Relaxed structures from a DFT study of these cases:
- the reaction Hf(NMe2)4 → Hf(NMe2)3* + NMe2* (Hf(NMe2)4 = tetrakis(dimethylamido)hafnium) at a full inhibitor layer of acetic acid (bound by AcOH → C2H3O2* + ½ H2; 6.7 per nm²), less one molecule per cell, on bare Cu(111)
- the reaction [C2H3O2]* + Hf(NMe2)4 → NMe2* + [C2H3O2]Hf(NMe2)3* (Hf(NMe2)4 = tetrakis(dimethylamido)hafnium) at a full inhibitor layer of acetic acid (bound by AcOH → C2H3O2* + ½ H2; 6.7 per nm²), less one molecule per cell, on bare Cu(111)
- the reaction Hf(NMe2)4 → C8H23HfN4* + H* (by C-H scission; Hf(NMe2)4 = tetrakis(dimethylamido)hafnium) at a full inhibitor layer of acetic acid (bound by AcOH → C2H3O2* + ½ H2; 6.7 per nm²), less one molecule per cell, on bare Cu(111)
- the reaction Hf(NMe2)4 → C8H23HfN4* + H* (by C-H scission; Hf(NMe2)4 = tetrakis(dimethylamido)hafnium) at a full inhibitor layer of acetic acid (bound by AcOH → C2H3O2* + ½ H2; 6.7 per nm²) on bare Cu(111)
- tetrakis(dimethylamido)hafnium adsorbed on a full inhibitor layer of acetic acid (bound by AcOH → C2H3O2* + ½ H2; 6.7 per nm²) on bare Cu(111)
- tetrakis(dimethylamido)hafnium adsorbed on a full inhibitor layer of acetic acid (bound by AcOH → C2H3O2* + ½ H2; 6.7 per nm²), less one molecule per cell, on bare Cu(111)
- the reaction [C2H3O2]* + Hf(NMe2)4 → NMe2* + [C2H3O2]Hf(NMe2)3* (Hf(NMe2)4 = tetrakis(dimethylamido)hafnium) at a full inhibitor layer of acetic acid (bound by AcOH → C2H3O2* + ½ H2; 6.7 per nm²) on bare Cu(111)

They can include metastable forms and reference structures, such as a clean host or a free molecule. Learned potentials proposed many of the starting structures, and made any amorphous part.

A slab (C18Cu108H27O18), relaxed in r2SCAN+rVV10 with the first 54 atoms held:
171
Lattice="13.0813 0 0 -6.5407 11.3288 0 0 0 25" pbc="T T F"
Cu 2.907 0 6
Cu 7.267 0 6
Cu 11.628 0 6
Cu 0.727 1.259 6
Cu 5.087 1.259 6
Cu 9.448 1.259 6
Cu -1.454 2.518 6
Cu 2.907 2.518 6
Cu 7.267 2.518 6
Cu 0.727 3.776 6
Cu 5.087 3.776 6
Cu 9.448 3.776 6
Cu -1.454 5.035 6
Cu 2.907 5.035 6
Cu 7.267 5.035 6
Cu -3.634 6.294 6
Cu 0.727 6.294 6
Cu 5.087 6.294 6
Cu -1.454 7.553 6
Cu 2.907 7.553 6
Cu 7.267 7.553 6
Cu -3.634 8.811 6
Cu 0.727 8.811 6
Cu 5.087 8.811 6
Cu -5.814 10.07 6
Cu -1.453 10.07 6
Cu 2.907 10.07 6
Cu 1.454 0 8.056
Cu 5.814 0 8.056
Cu 10.174 0 8.056
Cu -0.727 1.259 8.056
Cu 3.634 1.259 8.056
Cu 7.994 1.259 8.056
Cu 1.454 2.518 8.056
Cu 5.814 2.518 8.056
Cu 10.174 2.518 8.056
Cu -0.727 3.776 8.056
Cu 3.634 3.776 8.056
Cu 7.994 3.776 8.056
Cu -2.907 5.035 8.056
Cu 1.454 5.035 8.056
Cu 5.814 5.035 8.056
Cu -0.727 6.294 8.056
Cu 3.634 6.294 8.056
Cu 7.994 6.294 8.056
Cu -2.907 7.553 8.056
Cu 1.454 7.553 8.056
Cu 5.814 7.553 8.056
Cu -5.087 8.811 8.056
Cu -0.727 8.811 8.056
Cu 3.634 8.811 8.056
Cu -2.907 10.07 8.056
Cu 1.454 10.07 8.056
Cu 5.814 10.07 8.056
Cu 6.546 1.249 10.145
Cu 10.891 1.243 10.052
Cu 2.17 1.253 10.062
Cu -0.008 2.52 10.071
Cu 4.372 2.501 10.14
Cu 8.691 2.522 10.088
Cu 2.186 3.754 10.118
Cu 10.87 3.762 10.089
Cu 0.002 5.019 10.068
Cu 8.699 5.027 10.146
Cu -2.2 6.258 10.081
Cu 2.189 6.272 10.129
Cu -0.013 7.53 10.107
Cu -2.196 8.79 10.082
Cu 2.159 8.78 10.119
Cu 4.346 10.025 10.092
Cu -4.372 10.054 10.108
Cu -0.003 10.063 10.089
Cu -2.186 11.319 10.084
Cu 2.168 11.306 10.071
Cu 6.534 11.291 10.062
Cu 6.525 3.767 10.179
Cu 4.378 5.023 10.159
Cu 6.537 6.301 10.17
Cu 4.357 7.518 10.164
Cu 8.696 7.547 10.153
Cu 6.514 8.786 10.157
Cu 9.484 1.236 12.032
Cu 0.658 1.261 12.047
Cu 2.865 0.023 12.068
Cu 11.596 0.011 12.066
Cu 2.874 2.458 12.137
Cu 11.616 2.453 12.089
Cu 0.693 3.69 12.127
Cu -1.473 4.953 12.078
Cu 2.898 4.984 12.136
Cu 0.709 6.284 12.112
Cu -1.497 7.496 12.077
Cu 0.646 8.766 12.133
Cu -5.849 10.134 12.116
Cu -1.457 10.051 12.067
Cu 2.896 10.072 12.102
Cu 0.8 11.286 12.141
Cu 5.147 1.174 12.155
Cu 7.308 2.48 12.197
Cu 5.076 3.697 12.24
Cu 9.478 3.739 12.156
Cu 7.277 5.05 12.176
Cu 5.088 6.29 12.238
Cu 9.451 6.283 12.154
Cu 2.848 7.536 12.173
Cu 5.026 8.84 12.196
Cu -3.612 8.883 12.154
Cu 7.288 7.632 12.266
O -0.001 5.028 13.522
O 2.833 1.139 13.855
O -2.428 6.883 13.855
O 2.757 4.647 14.044
O 0.048 9.036 14.043
O -5.826 10.303 14.047
O 1.408 10.813 14.044
O 4.989 0.583 14.083
O 7.603 2.383 14.129
O 9.594 3.428 14.083
O 7.296 5.242 14.101
O 2.791 7.753 14.124
O -3.086 8.999 14.141
O 4.561 9.131 14.118
O 4.68 3.504 14.194
O 5.287 6.234 14.215
O 7.355 8.073 14.237
C 3.843 0.777 14.555
C -2.762 7.876 14.593
C 0.672 9.967 14.631
C 8.635 2.851 14.678
C 3.656 4.042 14.696
C 6.325 5.743 14.733
C 3.662 8.458 14.7
C 7.253 9.234 14.717
C 0.076 4.768 14.843
O -0.06 3.651 15.28
H -0.224 6.829 15.323
H 1.419 6.259 15.455
C 0.38 5.988 15.659
C 3.61 0.521 16.013
C -2.738 7.66 16.078
C 0.499 10.078 16.119
H -2.975 10.764 16.135
C 8.779 2.663 16.163
C 3.438 3.969 16.182
C 6.437 5.687 16.231
C 3.625 8.532 16.203
C 7.123 9.403 16.206
H 2.668 0.956 16.339
H 9.366 1.754 16.325
H -2.68 6.599 16.31
H -0.523 10.417 16.3
H 2.443 3.561 16.37
H 6.234 10.001 16.404
H 6.338 4.643 16.536
H 7.429 6.026 16.53
H -3.621 8.108 16.531
H -1.858 8.163 16.485
H 3.496 9.572 16.509
H 1.192 10.801 16.543
H 4.445 0.9 16.601
H 7.804 2.537 16.63
H 9.328 3.495 16.601
H 3.453 4.986 16.581
H 2.823 7.92 16.608
H 4.584 8.195 16.594
H 0.621 9.101 16.585
H -5.104 9.969 16.579
H 4.203 3.372 16.671
H 0.234 5.783 16.718
H 5.664 6.276 16.718
H 7.057 8.446 16.719

A slab (C26Cu108H51HfN4O18), relaxed in r2SCAN+rVV10 with the first 54 atoms held:
208
Lattice="13.0813 0 0 -6.5407 11.3288 0 0 0 30" pbc="T T F"
Cu 2.907 0 6
Cu 7.267 0 6
Cu 11.628 0 6
Cu 0.727 1.259 6
Cu 5.087 1.259 6
Cu 9.448 1.259 6
Cu -1.454 2.518 6
Cu 2.907 2.518 6
Cu 7.267 2.518 6
Cu 0.727 3.776 6
Cu 5.087 3.776 6
Cu 9.448 3.776 6
Cu -1.454 5.035 6
Cu 2.907 5.035 6
Cu 7.267 5.035 6
Cu -3.634 6.294 6
Cu 0.727 6.294 6
Cu 5.087 6.294 6
Cu -1.454 7.553 6
Cu 2.907 7.553 6
Cu 7.267 7.553 6
Cu -3.634 8.811 6
Cu 0.727 8.811 6
Cu 5.087 8.811 6
Cu -5.814 10.07 6
Cu -1.453 10.07 6
Cu 2.907 10.07 6
Cu 1.454 0 8.056
Cu 5.814 0 8.056
Cu 10.174 0 8.056
Cu -0.727 1.259 8.056
Cu 3.634 1.259 8.056
Cu 7.994 1.259 8.056
Cu 1.454 2.518 8.056
Cu 5.814 2.518 8.056
Cu 10.174 2.518 8.056
Cu -0.727 3.776 8.056
Cu 3.634 3.776 8.056
Cu 7.994 3.776 8.056
Cu -2.907 5.035 8.056
Cu 1.454 5.035 8.056
Cu 5.814 5.035 8.056
Cu -0.727 6.294 8.056
Cu 3.634 6.294 8.056
Cu 7.994 6.294 8.056
Cu -2.907 7.553 8.056
Cu 1.454 7.553 8.056
Cu 5.814 7.553 8.056
Cu -5.087 8.811 8.056
Cu -0.727 8.811 8.056
Cu 3.634 8.811 8.056
Cu -2.907 10.07 8.056
Cu 1.454 10.07 8.056
Cu 5.814 10.07 8.056
Cu -2.2 11.322 10.047
Cu 2.138 1.232 10.099
Cu 6.554 1.247 10.074
Cu 10.898 1.255 10.086
Cu -0.017 2.483 10.074
Cu 4.359 2.519 10.066
Cu 8.712 2.514 10.071
Cu 2.183 3.783 10.055
Cu 6.515 3.775 10.129
Cu -0.024 5.035 10.085
Cu 8.698 5.021 10.135
Cu -2.203 6.254 10.098
Cu 0.005 7.538 10.107
Cu 8.698 7.529 10.147
Cu -2.205 8.783 10.053
Cu 2.167 8.788 10.142
Cu -4.363 10.039 10.143
Cu 0.014 10.045 10.067
Cu 4.338 10.019 10.109
Cu 2.175 11.297 10.116
Cu 6.548 11.284 10.106
Cu 10.909 3.754 10.162
Cu 4.36 5.036 10.162
Cu 2.18 6.278 10.154
Cu 6.529 6.302 10.164
Cu 4.36 7.529 10.178
Cu 6.548 8.807 10.164
Cu 5.095 1.248 12.031
Cu 2.87 2.498 12.02
Cu 0.734 3.766 11.993
Cu -1.476 7.534 12.038
Cu -1.479 10.063 11.983
Cu 5.059 11.287 12.032
Cu 2.963 0.05 12.104
Cu 9.463 1.227 12.066
Cu 7.249 2.486 12.095
Cu 9.479 3.735 12.136
Cu 0.694 11.316 12.106
Cu 0.673 1.256 12.181
Cu -1.439 2.517 12.226
Cu 5.045 3.695 12.188
Cu -1.455 4.997 12.21
Cu 2.858 4.994 12.185
Cu 7.249 4.998 12.156
Cu 9.458 6.235 12.157
Cu 0.679 6.27 12.163
Cu 2.857 7.535 12.183
Cu 7.289 7.567 12.225
Cu -3.581 8.797 12.154
Cu 0.647 8.79 12.179
Cu 5.11 8.816 12.178
Cu -5.734 10.127 12.245
Cu 2.871 10.073 12.185
Cu 5.065 6.253 12.251
O 8.655 2.529 13.683
N -0.471 1.779 13.783
O -0.528 5.561 13.987
O 0.025 11.293 13.972
H 11.173 0.204 14.055
O 3.231 0.272 14.052
O 4.569 3.252 14.109
O 2.762 4.585 14.124
O 7.155 4.88 14.099
O -3.4 6.377 14.088
O 2.784 7.739 14.11
O -3.024 8.591 14.052
O 5.376 9.027 14.104
O -0.01 9.057 14.094
H 0.859 3.395 14.172
O 5.235 6.035 14.226
O 7.275 7.852 14.204
O 2.757 9.986 14.161
O -5.275 10.546 14.212
C 11.865 0.847 14.621
C -3.219 7.487 14.647
C -0.166 10.207 14.591
C 0.371 2.558 14.676
C 3.611 3.842 14.688
C 6.232 5.461 14.737
C 6.344 8.516 14.729
C 2.808 8.847 14.708
C -4.26 11.092 14.714
C 8.678 2.717 14.948
H 1.162 1.932 15.114
H 12.533 0.178 15.17
H 6.578 2.627 15.248
C -0.518 5.633 15.25
H 11.251 1.405 15.337
H -0.208 2.969 15.515
O 9.702 3.197 15.498
H 1.52 6.105 15.524
H 0.451 7.478 15.491
H 7.462 1.19 15.668
C 7.492 2.276 15.73
C 0.55 6.463 15.877
O -1.367 5.055 15.995
C -0.597 10.331 16.027
C -3.183 7.511 16.145
H -1.334 11.128 16.103
C 3.452 3.651 16.174
C 6.358 5.435 16.237
C 6.34 8.717 16.22
C 2.869 8.807 16.21
C -4.145 11.164 16.215
H 9.588 0.645 16.418
H 2.441 3.3 16.386
H -1 9.394 16.402
H 6.158 9.77 16.436
H 2.854 0.778 16.511
H 7.351 5.794 16.512
H -2.144 7.59 16.472
H -3.715 8.384 16.514
H -3.482 10.362 16.542
H 4.184 2.948 16.567
H 6.276 4.408 16.588
H -3.595 6.596 16.56
H 3.135 7.81 16.555
H 5.514 8.153 16.649
H 1.893 9.072 16.62
H 3.588 9.541 16.563
H 0.267 10.618 16.632
H 3.564 4.619 16.665
H 5.59 6.035 16.715
H 7.272 8.392 16.674
H -5.11 11.045 16.699
H 7.572 2.583 16.77
H 0.496 6.447 16.962
Hf 10.726 3.701 17.306
C 9.6 0.652 17.508
H 0.983 1.837 17.795
H 3.798 11.228 17.833
H 8.619 0.283 17.857
H -0.65 1.162 17.904
N 9.916 1.944 18.051
N -0.547 3.24 18.177
H 1.316 4.265 18.161
C 0.018 1.92 18.32
N 9.769 5.042 18.509
H -1.764 6.466 18.538
C 0.361 4.23 18.709
H -0.073 5.229 18.671
H 8.03 3.887 18.755
H 7.788 5.634 18.946
H -3.351 7.105 18.961
C 8.484 4.803 19.136
C -2.693 6.229 19.059
H 0.211 1.667 19.375
C 9.978 1.843 19.501
H 10.701 1.077 19.823
H 0.604 4.02 19.763
H 9 1.563 19.921
H 10.279 2.79 19.954
H -2.463 6.111 20.129
H 8.577 4.704 20.229

A slab (C26Cu108H51HfN4O18), relaxed in r2SCAN+rVV10 with the first 54 atoms held:
208
Lattice="13.0813 0 0 -6.5407 11.3288 0 0 0 30" pbc="T T F"
Cu 2.907 0 6
Cu 7.267 0 6
Cu 11.628 0 6
Cu 0.727 1.259 6
Cu 5.087 1.259 6
Cu 9.448 1.259 6
Cu -1.454 2.518 6
Cu 2.907 2.518 6
Cu 7.267 2.518 6
Cu 0.727 3.776 6
Cu 5.087 3.776 6
Cu 9.448 3.776 6
Cu -1.454 5.035 6
Cu 2.907 5.035 6
Cu 7.267 5.035 6
Cu -3.634 6.294 6
Cu 0.727 6.294 6
Cu 5.087 6.294 6
Cu -1.454 7.553 6
Cu 2.907 7.553 6
Cu 7.267 7.553 6
Cu -3.634 8.811 6
Cu 0.727 8.811 6
Cu 5.087 8.811 6
Cu -5.814 10.07 6
Cu -1.453 10.07 6
Cu 2.907 10.07 6
Cu 1.454 0 8.056
Cu 5.814 0 8.056
Cu 10.174 0 8.056
Cu -0.727 1.259 8.056
Cu 3.634 1.259 8.056
Cu 7.994 1.259 8.056
Cu 1.454 2.518 8.056
Cu 5.814 2.518 8.056
Cu 10.174 2.518 8.056
Cu -0.727 3.776 8.056
Cu 3.634 3.776 8.056
Cu 7.994 3.776 8.056
Cu -2.907 5.035 8.056
Cu 1.454 5.035 8.056
Cu 5.814 5.035 8.056
Cu -0.727 6.294 8.056
Cu 3.634 6.294 8.056
Cu 7.994 6.294 8.056
Cu -2.907 7.553 8.056
Cu 1.454 7.553 8.056
Cu 5.814 7.553 8.056
Cu -5.087 8.811 8.056
Cu -0.727 8.811 8.056
Cu 3.634 8.811 8.056
Cu -2.907 10.07 8.056
Cu 1.454 10.07 8.056
Cu 5.814 10.07 8.056
Cu 6.544 1.223 10.05
Cu 2.145 1.244 10.127
Cu 10.89 1.252 10.106
Cu -0.021 2.481 10.072
Cu 4.353 2.51 10.053
Cu 8.728 2.515 10.067
Cu 2.191 3.774 10.07
Cu 6.513 3.784 10.076
Cu -0.016 5.03 10.079
Cu 4.348 5.046 10.146
Cu 8.709 5.019 10.13
Cu -2.199 6.259 10.091
Cu 0.005 7.532 10.096
Cu 8.701 7.532 10.149
Cu -2.205 8.8 10.072
Cu 2.172 8.788 10.146
Cu 0.012 10.034 10.072
Cu 4.341 10.016 10.117
Cu -2.214 11.317 10.056
Cu 2.183 11.305 10.138
Cu 6.544 11.282 10.106
Cu 10.912 3.752 10.159
Cu 2.179 6.282 10.157
Cu 6.528 6.299 10.161
Cu 4.359 7.526 10.188
Cu 6.545 8.802 10.166
Cu -4.369 10.039 10.152
Cu 5.101 1.257 12.012
Cu 7.246 2.475 12.002
Cu 0.745 3.747 11.991
Cu -1.473 7.541 12.027
Cu -1.476 10.083 12.016
Cu 5.046 11.279 12.042
Cu 2.941 0.034 12.131
Cu 9.405 1.258 12.138
Cu 2.903 2.497 12.083
Cu 5.074 3.722 12.103
Cu 9.464 3.738 12.146
Cu 7.265 4.956 12.125
Cu 0.701 11.317 12.114
Cu 0.676 1.239 12.171
Cu -1.42 2.512 12.216
Cu -1.444 4.991 12.176
Cu 2.839 5.016 12.196
Cu 9.466 6.233 12.15
Cu 0.692 6.271 12.151
Cu 2.873 7.536 12.21
Cu 7.284 7.53 12.212
Cu -3.583 8.788 12.182
Cu 0.663 8.767 12.163
Cu 5.104 8.794 12.192
Cu -5.759 10.095 12.238
Cu 2.861 10.077 12.193
Cu 5.071 6.222 12.273
N -0.481 1.712 13.773
O 4.17 2.999 13.828
O -0.524 10.972 13.79
O 9.42 2.628 13.895
O -0.439 5.628 13.886
H 11.118 0.161 13.966
O 7.171 4.653 14.046
O 3.095 0.201 14.094
O -3.375 6.318 14.085
O -3.052 8.541 14.098
O 0.055 8.849 14.132
O 5.344 8.886 14.13
O 2.702 4.645 14.195
O 2.762 7.742 14.151
O 7.244 7.704 14.187
O 2.712 9.991 14.164
O -5.376 10.41 14.206
H 0.699 3.405 14.267
O 5.264 5.815 14.251
H 6.876 2.057 14.464
C -0.379 9.95 14.544
C 11.821 0.765 14.568
C 3.485 3.759 14.602
C 0.378 2.449 14.688
C 6.271 5.228 14.726
C -3.198 7.417 14.668
C 6.311 8.349 14.734
C 2.763 8.857 14.732
C -4.395 10.995 14.73
H 1.283 1.889 14.953
C 8.846 2.669 15.028
H 12.457 0.054 15.098
H 7.917 0.782 15.083
C -0.504 5.54 15.149
C 7.628 1.826 15.225
H 11.197 1.307 15.293
H -0.157 2.657 15.624
H 0.351 7.407 15.584
O -1.323 4.755 15.712
H 1.445 6.067 15.728
O 9.303 3.332 15.997
C 0.423 6.385 15.952
H -1.897 10.092 15.966
C -0.806 10.108 15.971
C 3.619 3.495 16.072
H 7.199 1.962 16.216
C 6.472 5.188 16.216
C -3.1 7.389 16.168
C 6.311 8.484 16.232
C 2.806 8.863 16.236
C -4.371 11.095 16.237
H 4.597 3.073 16.291
H 2.866 2.755 16.353
H 7.37 5.764 16.443
H -0.489 11.076 16.358
H 6.678 4.168 16.535
H -2.046 7.402 16.456
H 6.149 9.529 16.497
H 1.247 0.23 16.591
H 3.026 0.345 16.578
H 3.441 4.401 16.647
H -3.554 6.484 16.568
H 2.916 7.854 16.628
H 5.48 7.906 16.636
H -3.561 8.274 16.599
H -0.439 9.298 16.598
H 1.89 9.311 16.626
H 3.635 9.489 16.564
H 7.241 8.125 16.667
H -4.336 10.096 16.671
H 5.62 5.592 16.755
H 1.011 4.04 16.919
H 9.62 0.339 16.968
H 0.211 6.307 17.016
Hf 10.867 3.817 17.386
H 12.066 0.176 17.507
C 9.618 1.004 17.847
H 8.717 1.613 17.796
N 10.81 1.825 17.91
C 0.93 4.005 18.004
C 11.946 0.994 18.239
H -0.213 1.574 18.245
H 1.41 3.069 18.344
N -0.442 4.085 18.427
H 1.545 4.828 18.409
H 8.028 3.531 18.556
N 9.63 4.887 18.604
H 9.535 0.364 18.739
H -2.053 6.419 18.934
H 7.568 5.19 18.957
H -3.747 6.935 19.044
C 8.349 4.427 19.092
H 11.831 0.518 19.225
C -3.049 6.111 19.262
C -0.512 3.97 19.874
H -0.042 3.039 20.229
H -1.547 3.969 20.219
H 8.384 4.183 20.165
H 0.011 4.804 20.368
H -3.018 5.995 20.356

A slab (C18Cu108H27O18), relaxed in r2SCAN+rVV10 with the first 54 atoms held:
171
Lattice="13.0813 0 0 -6.5407 11.3288 0 0 0 25" pbc="T T F"
Cu 2.907 0 6
Cu 7.267 0 6
Cu 11.628 0 6
Cu 0.727 1.259 6
Cu 5.087 1.259 6
Cu 9.448 1.259 6
Cu -1.454 2.518 6
Cu 2.907 2.518 6
Cu 7.267 2.518 6
Cu 0.727 3.776 6
Cu 5.087 3.776 6
Cu 9.448 3.776 6
Cu -1.454 5.035 6
Cu 2.907 5.035 6
Cu 7.267 5.035 6
Cu -3.634 6.294 6
Cu 0.727 6.294 6
Cu 5.087 6.294 6
Cu -1.454 7.553 6
Cu 2.907 7.553 6
Cu 7.267 7.553 6
Cu -3.634 8.811 6
Cu 0.727 8.811 6
Cu 5.087 8.811 6
Cu -5.814 10.07 6
Cu -1.453 10.07 6
Cu 2.907 10.07 6
Cu 1.454 0 8.056
Cu 5.814 0 8.056
Cu 10.174 0 8.056
Cu -0.727 1.259 8.056
Cu 3.634 1.259 8.056
Cu 7.994 1.259 8.056
Cu 1.454 2.518 8.056
Cu 5.814 2.518 8.056
Cu 10.174 2.518 8.056
Cu -0.727 3.776 8.056
Cu 3.634 3.776 8.056
Cu 7.994 3.776 8.056
Cu -2.907 5.035 8.056
Cu 1.454 5.035 8.056
Cu 5.814 5.035 8.056
Cu -0.727 6.294 8.056
Cu 3.634 6.294 8.056
Cu 7.994 6.294 8.056
Cu -2.907 7.553 8.056
Cu 1.454 7.553 8.056
Cu 5.814 7.553 8.056
Cu -5.087 8.811 8.056
Cu -0.727 8.811 8.056
Cu 3.634 8.811 8.056
Cu -2.907 10.07 8.056
Cu 1.454 10.07 8.056
Cu 5.814 10.07 8.056
Cu 2.182 1.243 10.095
Cu 6.546 1.226 10.058
Cu 10.889 1.248 10.09
Cu -0.022 2.493 10.106
Cu 4.357 2.511 10.066
Cu 8.724 2.507 10.069
Cu -2.172 3.77 10.108
Cu 2.167 3.766 10.114
Cu 6.508 3.781 10.081
Cu 0.01 5.008 10.096
Cu 4.351 5.042 10.144
Cu 8.707 5.025 10.116
Cu -2.192 6.264 10.082
Cu 2.174 6.282 10.142
Cu 0.009 7.537 10.11
Cu 8.698 7.536 10.14
Cu -2.212 8.787 10.056
Cu 0.016 10.042 10.079
Cu 4.332 10.016 10.118
Cu -2.204 11.313 10.066
Cu 6.534 11.285 10.073
Cu 6.527 6.3 10.162
Cu 4.355 7.522 10.192
Cu 2.165 8.79 10.152
Cu 6.536 8.803 10.158
Cu -4.373 10.04 10.152
Cu 2.178 11.308 10.151
Cu 5.112 1.222 12.038
Cu 7.254 2.487 12.014
Cu -1.485 7.556 12.031
Cu -1.477 10.054 12
Cu 5.07 11.312 12.042
Cu 2.958 0.005 12.147
Cu 7.235 0.003 12.147
Cu 0.715 1.209 12.068
Cu 9.407 1.222 12.147
Cu 2.921 2.465 12.1
Cu 0.725 3.661 12.145
Cu 5.07 3.706 12.125
Cu 9.452 3.766 12.098
Cu -1.442 5.022 12.117
Cu 7.271 4.967 12.117
Cu 0.678 6.266 12.148
Cu 9.455 6.25 12.137
Cu -1.428 2.476 12.169
Cu 2.854 5.028 12.153
Cu 2.856 7.537 12.197
Cu 7.282 7.559 12.206
Cu -3.602 8.801 12.186
Cu 0.648 8.802 12.204
Cu 5.088 8.804 12.191
Cu -5.8 10.109 12.207
Cu 2.886 10.075 12.198
Cu 5.094 6.226 12.284
O 10.114 2.485 13.584
O 4.119 3.04 13.855
O -0.423 5.64 13.853
O 7.233 4.565 14.027
O -0.029 11.317 13.999
O 2.975 0.173 14.117
O 0.351 3.562 14.129
O 2.788 4.818 14.121
O -3.348 6.323 14.06
O 2.663 7.718 14.126
O -3.058 8.551 14.084
O 5.296 8.859 14.128
O -0.051 9.075 14.106
O 2.741 9.965 14.15
O -5.728 10.909 14.092
O 7.289 7.842 14.17
O 5.381 5.813 14.251
C 3.419 3.845 14.575
C -0.01 4.67 14.591
C -3.131 7.416 14.645
C -0.241 10.221 14.603
C 6.344 5.149 14.716
C 6.298 8.388 14.726
C 2.71 8.832 14.712
C -4.663 11.26 14.685
C 9.922 2.664 14.909
H 7.878 2.086 14.975
H 8.999 0.764 15.231
C 8.818 1.817 15.465
O 10.594 3.435 15.551
H -1.883 10.504 15.86
C 3.327 3.539 16.039
C -0.812 10.33 15.987
C 0.057 4.939 16.058
C -2.883 7.362 16.125
C 1.82 0.061 16.183
H 2.41 2.962 16.186
C 6.492 5.013 16.207
H 0.784 5.74 16.217
C 6.28 8.478 16.227
C 2.678 8.818 16.216
H -1.801 7.4 16.272
H 4.173 2.94 16.368
H -0.921 5.272 16.397
H 0.9 0.566 16.477
H 8.736 1.968 16.539
H 6.617 3.96 16.464
H 7.409 5.525 16.503
H -3.261 6.432 16.544
H 1.656 9.028 16.538
H 6.044 9.5 16.521
H -0.384 11.187 16.505
H 2.69 0.592 16.561
H 0.344 4.046 16.605
H 3.241 4.459 16.613
H 2.967 7.839 16.592
H 5.482 7.834 16.597
H -3.317 8.23 16.621
H -0.667 9.414 16.554
H 3.325 9.597 16.614
H -4.741 10.387 16.615
H 5.642 5.435 16.738
H 7.229 8.162 16.656
